Relaxed crystal structures

LiCu2Br3 (Imm2), relaxed in r2SCAN:
{"group": "Imm2", "cell": {"a": 4.051, "b": 12.134, "c": 5.694}, "sites": [["Li", "2a", 0, 0, 0], ["Cu", "4d", 0, 0.3327, 0.0009], ["Br", "2b", 0, 0.5, 0.7588], ["Br", "4d", 0, 0.1701, 0.7436]]}

LiCu4Br5 (Imm2), relaxed in r2SCAN:
{"group": "Imm2", "cell": {"a": 4.03, "b": 20.133, "c": 5.676}, "sites": [["Li", "2a", 0, 0, 0], ["Cu", "4d", 0, 0.2013, 0.0028], ["Cu", "4d", 0, 0.3987, 0.0006], ["Br", "2b", 0, 0.5, 0.7608], ["Br", "4d", 0, 0.1029, 0.7465], ["Br", "4d", 0, 0.2998, 0.7481]]}

Cu2CdBr4 (I-4), relaxed in r2SCAN:
{"group": "I-4", "cell": {"a": 5.785, "c": 11.406}, "sites": [["Cd", "2a", 0, 0, 0], ["Cu", "2b", 0, 0, 0.5], ["Cu", "2c", 0, 0.5, 0.25], ["Br", "8g", 0.2639, 0.2638, 0.132]]}
